Relaxed structures from a DFT study of an adlayer of NO on Al-terminated Al3Ta(110)

They can include metastable forms and reference structures, such as a clean host or a free molecule. Learned potentials proposed many of the starting structures, and made any amorphous part.

A slab (Al66N12O12Ta18), relaxed in rev-vdW-DF2 with the first 48 atoms held:
108
Lattice="10.8783 0 0 -2.7196 12.8247 0 0 0 25" pbc="T T F"
Al 1.36 2.138 6
Al 4.079 2.138 6
Al 6.799 2.138 6
Al 9.518 2.138 6
Al -1.36 6.412 6
Al 1.36 6.412 6
Al 4.079 6.412 6
Al 6.799 6.412 6
Al -1.36 10.687 6
Al 1.36 10.687 6
Al 4.079 10.687 6
Al 6.799 10.687 6
Al 0 0 7.36
Ta 2.72 0 7.36
Al 5.439 0 7.36
Ta 8.159 0 7.36
Ta 0 4.275 7.36
Al 2.72 4.275 7.36
Ta 5.439 4.275 7.36
Al 8.159 4.275 7.36
Al 0 8.55 7.36
Ta 2.72 8.55 7.36
Al 5.439 8.55 7.36
Ta 8.159 8.55 7.36
Al 1.36 2.138 8.72
Al 4.079 2.138 8.72
Al 6.799 2.138 8.72
Al 9.518 2.138 8.72
Al -1.36 6.412 8.72
Al 1.36 6.412 8.72
Al 4.079 6.412 8.72
Al 6.799 6.412 8.72
Al -1.36 10.687 8.72
Al 1.36 10.687 8.72
Al 4.079 10.687 8.72
Al 6.799 10.687 8.72
Ta 0 0 10.079
Al 2.72 0 10.079
Ta 5.439 0 10.079
Al 8.159 0 10.079
Al 0 4.275 10.079
Ta 2.72 4.275 10.079
Al 5.439 4.275 10.079
Ta 8.159 4.275 10.079
Ta 0 8.55 10.079
Al 2.72 8.55 10.079
Ta 5.439 8.55 10.079
Al 8.159 8.55 10.079
Al 4.15 2.136 11.32
Al 3.943 6.358 11.334
Al 6.941 6.367 11.283
Al 1.37 2.101 11.441
Al 9.629 2.201 11.386
Al 6.794 2.265 11.427
Al -1.257 6.28 11.43
Al 1.366 6.47 11.449
Al -1.455 10.546 11.42
Al 1.26 10.676 11.383
Al 4.027 10.752 11.44
Al 6.626 10.106 12.086
Ta 2.84 8.684 12.646
Ta 0.158 4.268 12.687
Al 5.541 0.099 12.798
Al 8.007 12.289 12.806
Ta 5.523 4.632 12.871
Ta 2.875 0.191 13.013
Ta 8.157 0.456 13.006
Al 5.334 7.662 12.965
Ta 8.383 8.116 12.991
Al 2.917 3.829 13.056
Al 0.267 8.391 13.309
N 6.33 11.5 13.343
Al 8.315 3.611 13.409
N 6.645 8.852 13.618
N 3.536 10.362 13.591
N -1.404 11.814 13.947
O 1.756 4.802 14.016
Al 1.704 10.796 14.022
N 2.952 2.178 14.07
Al 4.825 2.234 14.134
N 8.492 1.907 14.232
N 5.189 6.215 14.222
Al 2.077 6.558 14.316
N 9.872 4.241 14.431
O 7.049 4.426 14.386
Al -0.968 6.056 14.596
N 8.39 6.999 14.596
O 0.4 7.102 14.719
Al 5.016 10.843 14.66
O 1.955 0.012 14.896
Al -1.282 10.157 14.856
Al 1.425 1.787 15.025
Al 6.86 6.058 15.057
O 4.778 12.454 15.288
Al 9.862 2.612 15.452
N 0.58 10.23 15.466
Al 4.718 7.657 15.608
Al 7.01 8.867 15.584
N 5.739 1.819 15.785
O 5.268 9.451 15.763
Al 7.619 1.285 15.852
N 2.98 7.088 15.927
O 8.337 9.854 15.972
O 6.38 7.283 16.293
O 0.934 9.757 16.572
O 4.984 1.656 16.79
O 8.85 2.101 16.783
O 2.246 7.443 16.903

A slab (Al66N12O12Ta18), relaxed in rev-vdW-DF2 with the first 48 atoms held:
108
Lattice="10.8783 0 0 -2.7196 12.8247 0 0 0 25" pbc="T T F"
Al 1.36 2.138 6
Al 4.079 2.138 6
Al 6.799 2.138 6
Al 9.518 2.138 6
Al -1.36 6.412 6
Al 1.36 6.412 6
Al 4.079 6.412 6
Al 6.799 6.412 6
Al -1.36 10.687 6
Al 1.36 10.687 6
Al 4.079 10.687 6
Al 6.799 10.687 6
Al 0 0 7.36
Ta 2.72 0 7.36
Al 5.439 0 7.36
Ta 8.159 0 7.36
Ta 0 4.275 7.36
Al 2.72 4.275 7.36
Ta 5.439 4.275 7.36
Al 8.159 4.275 7.36
Al 0 8.55 7.36
Ta 2.72 8.55 7.36
Al 5.439 8.55 7.36
Ta 8.159 8.55 7.36
Al 1.36 2.138 8.72
Al 4.079 2.138 8.72
Al 6.799 2.138 8.72
Al 9.518 2.138 8.72
Al -1.36 6.412 8.72
Al 1.36 6.412 8.72
Al 4.079 6.412 8.72
Al 6.799 6.412 8.72
Al -1.36 10.687 8.72
Al 1.36 10.687 8.72
Al 4.079 10.687 8.72
Al 6.799 10.687 8.72
Ta 0 0 10.079
Al 2.72 0 10.079
Ta 5.439 0 10.079
Al 8.159 0 10.079
Al 0 4.275 10.079
Ta 2.72 4.275 10.079
Al 5.439 4.275 10.079
Ta 8.159 4.275 10.079
Ta 0 8.55 10.079
Al 2.72 8.55 10.079
Ta 5.439 8.55 10.079
Al 8.159 8.55 10.079
Al 9.517 2.062 11.35
Al 4.046 2.225 11.386
Al 6.796 2.161 11.392
Al 6.788 6.4 11.408
Al 9.464 6.357 11.376
Al -1.3 10.736 11.42
Al 4.205 10.768 11.403
Al 1.251 2.17 11.466
Al 3.991 6.419 11.463
Al 6.87 10.652 11.5
Al 1.499 10.835 11.517
Al 1.306 6.434 11.551
Ta 3.058 8.773 12.728
Ta 8.167 0.023 12.835
Ta -0.446 4.138 12.798
Ta 5.372 4.375 12.784
Al 5.676 8.479 12.791
Al 0.188 8.87 12.784
Al 5.232 0.395 12.861
Ta 8.485 8.503 12.879
Al 2.337 4.109 13.062
N 6.834 1.502 13.225
N 3.822 5.308 13.324
N 6.881 9.826 13.275
N 1.571 9.999 13.305
Al -2.638 12.804 13.427
N 1.051 5.688 13.528
O 8.457 3.965 13.597
Al 7.942 5.665 13.828
Al 2.637 6.563 14
Al -0.483 6.706 14.107
N 1.542 0.907 14.218
Al 7.541 2.659 14.504
O 6.269 5.126 14.564
N 5.392 12.31 14.649
O -0.209 3.383 14.665
N 5.936 3.701 14.721
Ta 3.176 0.13 14.833
O 2.606 3.504 14.828
Al -1.416 10.318 14.761
Al 6.543 10.853 14.766
O 8.169 11.555 14.905
Al 4.266 2.915 14.95
N 3.055 8.078 15.02
Al 1.193 2.457 15.214
Al 1.692 10.232 15.167
N 9.104 6.149 15.414
Al 4.899 8.346 15.363
N 0.111 11.156 15.431
Al 4.031 11.364 15.449
Al 7.957 7.693 15.51
O 1.911 8.585 15.842
O 5.255 10.05 15.801
O 4.095 1.419 15.864
O 8.322 2.433 16.001
O 6.317 7.595 16.032
Al 9.656 3.498 16.203
O 9.359 5.222 16.499
N 0.363 2.621 16.95
O 0.695 2.264 18.104

A slab (Al66N12O12Ta18), relaxed in rev-vdW-DF2 with the first 48 atoms held:
108
Lattice="10.8783 0 0 -2.7196 12.8247 0 0 0 25" pbc="T T F"
Al 1.36 2.138 6
Al 4.079 2.138 6
Al 6.799 2.138 6
Al 9.518 2.138 6
Al -1.36 6.412 6
Al 1.36 6.412 6
Al 4.079 6.412 6
Al 6.799 6.412 6
Al -1.36 10.687 6
Al 1.36 10.687 6
Al 4.079 10.687 6
Al 6.799 10.687 6
Al 0 0 7.36
Ta 2.72 0 7.36
Al 5.439 0 7.36
Ta 8.159 0 7.36
Ta 0 4.275 7.36
Al 2.72 4.275 7.36
Ta 5.439 4.275 7.36
Al 8.159 4.275 7.36
Al 0 8.55 7.36
Ta 2.72 8.55 7.36
Al 5.439 8.55 7.36
Ta 8.159 8.55 7.36
Al 1.36 2.138 8.72
Al 4.079 2.138 8.72
Al 6.799 2.138 8.72
Al 9.518 2.138 8.72
Al -1.36 6.412 8.72
Al 1.36 6.412 8.72
Al 4.079 6.412 8.72
Al 6.799 6.412 8.72
Al -1.36 10.687 8.72
Al 1.36 10.687 8.72
Al 4.079 10.687 8.72
Al 6.799 10.687 8.72
Ta 0 0 10.079
Al 2.72 0 10.079
Ta 5.439 0 10.079
Al 8.159 0 10.079
Al 0 4.275 10.079
Ta 2.72 4.275 10.079
Al 5.439 4.275 10.079
Ta 8.159 4.275 10.079
Ta 0 8.55 10.079
Al 2.72 8.55 10.079
Ta 5.439 8.55 10.079
Al 8.159 8.55 10.079
Al 6.725 2.174 11.318
Al 9.617 2.161 11.364
Al -1.353 6.405 11.434
Al 4.035 6.4 11.382
Al 6.836 6.417 11.428
Al 1.339 10.672 11.44
Al 4.072 2.157 11.53
Al 4.076 10.646 11.478
Al 6.82 10.7 11.485
Al 1.331 2.11 11.608
Al 1.324 6.402 11.552
Al -1.324 10.631 11.628
Ta 5.497 4.411 12.73
Ta 8.127 8.454 12.704
Ta 2.773 0.079 12.77
Ta 8.122 0.309 12.819
Ta -0.1 4.27 12.751
Ta 2.693 8.505 12.82
Al 2.649 4.205 12.941
Al 2.737 12.512 12.873
Al 5.453 8.824 12.959
Al 8.096 12.38 13.168
Al 8.157 3.442 13.259
Al -0.409 9.101 13.848
Al 4.218 6.563 14.071
N 7.82 1.704 14.186
Al 5.952 2.288 14.185
N 5.924 5.634 14.209
N 1.395 8.9 14.215
N 9.436 4.444 14.33
N 8.899 7.911 14.406
N 2.691 0.601 14.708
Al 1.015 1.405 14.665
N 3.172 5.029 14.686
Al 4.679 11.331 14.709
Al 8.609 6.08 14.757
O 6.864 5.951 15.145
N -2.397 12.473 15.23
Al 4.352 0.289 15.376
O -0.846 9.964 15.449
Al 1.988 10.163 15.381
Al -0.677 11.728 15.378
N 0.928 3.07 15.621
O 3.652 10.305 15.63
N 5.441 1.633 15.841
O 3.399 4.502 15.788
Al 8.093 1.273 16.026
Al 10.059 3.74 16.026
Al 8.717 8.886 16.02
O 5.628 12.267 16.031
O 1.084 11.527 16.064
Al 7.209 11.542 16.084
O 1.914 3.176 16.434
N 9.368 6.242 16.529
O 7.457 9.925 16.547
O 9.384 2.256 16.557
O 6.509 1.488 16.777
O -0.942 5.175 17.136
N -1.49 7.404 17.152
O -0.986 7.564 18.28

A slab (Al66N12O12Ta18), relaxed in rev-vdW-DF2 with the first 48 atoms held:
108
Lattice="10.8783 0 0 -2.7196 12.8247 0 0 0 25" pbc="T T F"
Al 1.36 2.138 6
Al 4.079 2.138 6
Al 6.799 2.138 6
Al 9.518 2.138 6
Al -1.36 6.412 6
Al 1.36 6.412 6
Al 4.079 6.412 6
Al 6.799 6.412 6
Al -1.36 10.687 6
Al 1.36 10.687 6
Al 4.079 10.687 6
Al 6.799 10.687 6
Al 0 0 7.36
Ta 2.72 0 7.36
Al 5.439 0 7.36
Ta 8.159 0 7.36
Ta 0 4.275 7.36
Al 2.72 4.275 7.36
Ta 5.439 4.275 7.36
Al 8.159 4.275 7.36
Al 0 8.55 7.36
Ta 2.72 8.55 7.36
Al 5.439 8.55 7.36
Ta 8.159 8.55 7.36
Al 1.36 2.138 8.72
Al 4.079 2.138 8.72
Al 6.799 2.138 8.72
Al 9.518 2.138 8.72
Al -1.36 6.412 8.72
Al 1.36 6.412 8.72
Al 4.079 6.412 8.72
Al 6.799 6.412 8.72
Al -1.36 10.687 8.72
Al 1.36 10.687 8.72
Al 4.079 10.687 8.72
Al 6.799 10.687 8.72
Ta 0 0 10.079
Al 2.72 0 10.079
Ta 5.439 0 10.079
Al 8.159 0 10.079
Al 0 4.275 10.079
Ta 2.72 4.275 10.079
Al 5.439 4.275 10.079
Ta 8.159 4.275 10.079
Ta 0 8.55 10.079
Al 2.72 8.55 10.079
Ta 5.439 8.55 10.079
Al 8.159 8.55 10.079
Al 9.485 6.444 11.244
Al 1.32 2.081 11.336
Al 1.283 10.682 11.348
Al 6.788 2.168 11.447
Al -1.351 10.682 11.409
Al 4.166 10.662 11.403
Al 6.825 6.42 11.469
Al 1.416 6.566 11.481
Al 4.166 2.075 11.556
Al 9.491 2.148 11.572
Al 6.81 10.597 11.569
Al 4.006 6.448 11.719
N -0.145 6.247 12.599
Ta -0.027 12.798 12.733
Al 2.883 3.953 12.78
Ta 0.213 4.29 12.805
Al 8.404 4.434 12.786
Ta 5.381 12.808 12.813
Al 0.012 0.153 12.881
Ta 5.665 4.391 12.915
Ta 2.627 8.88 12.933
Ta 8.396 8.377 13.004
Al 5.409 8.486 13.02
Al 2.71 12.216 12.997
N 6.996 9.699 13.352
N 3.537 2.05 13.523
N 3.97 5.286 13.491
N 6.506 0.915 13.682
Al -0.218 10.062 13.709
Al 1.704 2.157 14.075
O 0.813 8.62 14.079
Al 7.696 2.352 14.21
Al -0.062 7.021 14.29
O 5.992 7.358 14.31
Al 2.837 6.436 14.422
N 2.63 10.847 14.403
N 8.913 7.221 14.496
O 5.549 11.697 14.492
Al 5.014 1.787 14.668
N 6.164 3.335 14.703
Al 4.317 10.36 14.687
O 1.197 5.848 14.761
N -0.111 11.597 14.772
O 6.231 4.741 14.979
Al 6.821 10.538 15.057
Al 7.306 6.393 15.174
Al -0.37 3.182 15.3
Al 1.543 11.911 15.402
Al -1.638 12.264 15.511
N 8.884 2.309 15.71
N 1.024 2.083 15.771
N 3.531 7.52 15.818
O 4.691 0.651 15.934
O 5.472 9.635 15.886
O 8.177 11.008 15.921
Al 5.402 7.854 16.007
O 0.979 0.886 16.513
O 8.539 1.631 16.713
O 6.686 6.939 16.706
O 2.726 8.037 16.686

A slab (Al66N12O12Ta18), relaxed in rev-vdW-DF2 with the first 48 atoms held:
108
Lattice="10.8783 0 0 -2.7196 12.8247 0 0 0 25" pbc="T T F"
Al 1.36 2.138 6
Al 4.079 2.138 6
Al 6.799 2.138 6
Al 9.518 2.138 6
Al -1.36 6.412 6
Al 1.36 6.412 6
Al 4.079 6.412 6
Al 6.799 6.412 6
Al -1.36 10.687 6
Al 1.36 10.687 6
Al 4.079 10.687 6
Al 6.799 10.687 6
Al 0 0 7.36
Ta 2.72 0 7.36
Al 5.439 0 7.36
Ta 8.159 0 7.36
Ta 0 4.275 7.36
Al 2.72 4.275 7.36
Ta 5.439 4.275 7.36
Al 8.159 4.275 7.36
Al 0 8.55 7.36
Ta 2.72 8.55 7.36
Al 5.439 8.55 7.36
Ta 8.159 8.55 7.36
Al 1.36 2.138 8.72
Al 4.079 2.138 8.72
Al 6.799 2.138 8.72
Al 9.518 2.138 8.72
Al -1.36 6.412 8.72
Al 1.36 6.412 8.72
Al 4.079 6.412 8.72
Al 6.799 6.412 8.72
Al -1.36 10.687 8.72
Al 1.36 10.687 8.72
Al 4.079 10.687 8.72
Al 6.799 10.687 8.72
Ta 0 0 10.079
Al 2.72 0 10.079
Ta 5.439 0 10.079
Al 8.159 0 10.079
Al 0 4.275 10.079
Ta 2.72 4.275 10.079
Al 5.439 4.275 10.079
Ta 8.159 4.275 10.079
Ta 0 8.55 10.079
Al 2.72 8.55 10.079
Ta 5.439 8.55 10.079
Al 8.159 8.55 10.079
Al 6.747 2.131 11.425
Al 4.066 2.171 11.393
Al 1.366 6.391 11.401
Al 6.814 6.439 11.42
Al 6.834 10.605 11.388
Al 1.395 10.722 11.416
Al 4.001 10.709 11.411
Al 9.509 2.108 11.453
Al 1.319 2.207 11.491
Al 9.498 6.362 11.454
Al 4.066 6.559 11.621
Al -1.321 10.577 11.581
Ta 8.14 8.457 12.64
Ta 5.361 4.33 12.717
Ta 2.604 8.653 12.683
Ta -0.098 4.292 12.798
Al 8.067 4.419 12.835
Ta 2.637 0.151 12.913
Al -0.153 8.325 12.914
Al 8.124 12.39 12.854
Al 2.594 12.8 12.926
Ta 8.013 0.11 12.995
Al 2.65 4.589 13.062
Al 5.333 9.359 13.417
N -1.214 11.416 13.468
N 4.225 5.693 13.561
N 1.322 8.316 14.009
Al 3.974 2.295 14.168
N 5.334 11.132 14.219
N 2.292 1.471 14.27
Al 9.812 1.997 14.251
Al 9.185 6.581 14.336
N 8.039 1.469 14.426
Al 6.657 2.627 14.367
O 10.232 0.131 14.462
N -0.242 5.427 14.465
Al 4.081 7.224 14.674
Al -1.461 10.096 14.815
Al 1.333 3.033 14.938
O 5.446 8.337 15.015
Al 3.637 11.308 14.985
Al 7.2 8.545 15.21
Al 6.68 11.624 15.394
N 5.208 2.348 15.595
O 0.405 4.947 15.621
Al 1.36 9.025 15.744
O 7.777 10.257 15.711
N 7.906 6.83 15.759
O 2.724 10.107 15.754
O -0.234 9.675 15.929
O 7.146 5.903 16.18
N 3.135 6.754 16.169
Al 1.835 5.576 16.466
N 2.179 3.627 16.619
O 1.776 7.446 16.635
N 4.411 12.288 16.672
O 5.17 2.458 16.839
O 5.769 12.25 16.835
O 2.841 2.947 17.42
O 3.789 12.782 17.559

A slab (Al66N12O12Ta18), relaxed in rev-vdW-DF2 with the first 48 atoms held:
108
Lattice="10.8783 0 0 -2.7196 12.8247 0 0 0 25" pbc="T T F"
Al 1.36 2.138 6
Al 4.079 2.138 6
Al 6.799 2.138 6
Al 9.518 2.138 6
Al -1.36 6.412 6
Al 1.36 6.412 6
Al 4.079 6.412 6
Al 6.799 6.412 6
Al -1.36 10.687 6
Al 1.36 10.687 6
Al 4.079 10.687 6
Al 6.799 10.687 6
Al 0 0 7.36
Ta 2.72 0 7.36
Al 5.439 0 7.36
Ta 8.159 0 7.36
Ta 0 4.275 7.36
Al 2.72 4.275 7.36
Ta 5.439 4.275 7.36
Al 8.159 4.275 7.36
Al 0 8.55 7.36
Ta 2.72 8.55 7.36
Al 5.439 8.55 7.36
Ta 8.159 8.55 7.36
Al 1.36 2.138 8.72
Al 4.079 2.138 8.72
Al 6.799 2.138 8.72
Al 9.518 2.138 8.72
Al -1.36 6.412 8.72
Al 1.36 6.412 8.72
Al 4.079 6.412 8.72
Al 6.799 6.412 8.72
Al -1.36 10.687 8.72
Al 1.36 10.687 8.72
Al 4.079 10.687 8.72
Al 6.799 10.687 8.72
Ta 0 0 10.079
Al 2.72 0 10.079
Ta 5.439 0 10.079
Al 8.159 0 10.079
Al 0 4.275 10.079
Ta 2.72 4.275 10.079
Al 5.439 4.275 10.079
Ta 8.159 4.275 10.079
Ta 0 8.55 10.079
Al 2.72 8.55 10.079
Ta 5.439 8.55 10.079
Al 8.159 8.55 10.079
Al 6.75 2.203 11.342
Al 9.457 6.438 11.306
Al 1.419 10.673 11.34
Al 9.499 2.116 11.401
Al 4.051 6.343 11.379
Al 1.388 6.394 11.421
Al 4.183 10.679 11.414
Al 4.048 2.069 11.496
Al -1.358 10.662 11.513
Al 6.851 10.821 11.49
Al 1.245 2.039 11.592
Al 6.806 6.401 11.576
Ta 7.958 0.129 12.736
Ta 2.774 8.482 12.728
Ta 5.46 4.288 12.769
Ta -0.287 4.488 12.842
Ta 8.227 8.539 12.762
Al 5.407 8.694 12.781
Ta -0.105 12.668 12.947
Al 2.739 4.062 13.006
N 1.849 10.322 13.219
N 1.117 0.915 13.45
N 6.317 6.044 13.533
Al -0.487 7.085 13.619
Al 0.201 9.686 13.728
Al 3.023 11.628 13.736
Al 5.578 1.804 13.835
Al 8.854 2.678 13.913
N 6.786 9.293 13.918
N 9.017 4.553 13.998
Al 10.366 0.166 14.061
N 7.394 1.468 14.139
Al 4.54 6.593 14.11
Al 1.844 6.301 14.248
O 4.593 0.239 14.324
O 0.966 8.039 14.257
Al 0.895 2.587 14.443
Al 6.076 10.919 14.371
O 2.593 3.016 14.529
N 8.861 7.587 14.578
N -0.483 11.271 14.558
Al 7.843 5.942 14.702
N 5.388 3.422 14.781
Al -2.104 10.238 14.905
N 4.446 11.565 14.935
N 9.694 1.55 15.238
O 7.602 11.535 15.181
N 3.33 5.784 15.258
O -1.824 8.615 15.638
Al 3.788 3.287 15.787
Al 3.743 0.277 15.946
O 0.029 2.061 15.909
Al 7.927 1.141 15.967
O 0.087 11.649 15.994
Al 6.65 3.798 16.132
O 4.4 12.375 16.135
O 7.202 5.394 16.205
O 3.461 4.937 16.38
O 3.817 1.785 16.687
O 7.298 2.433 16.905
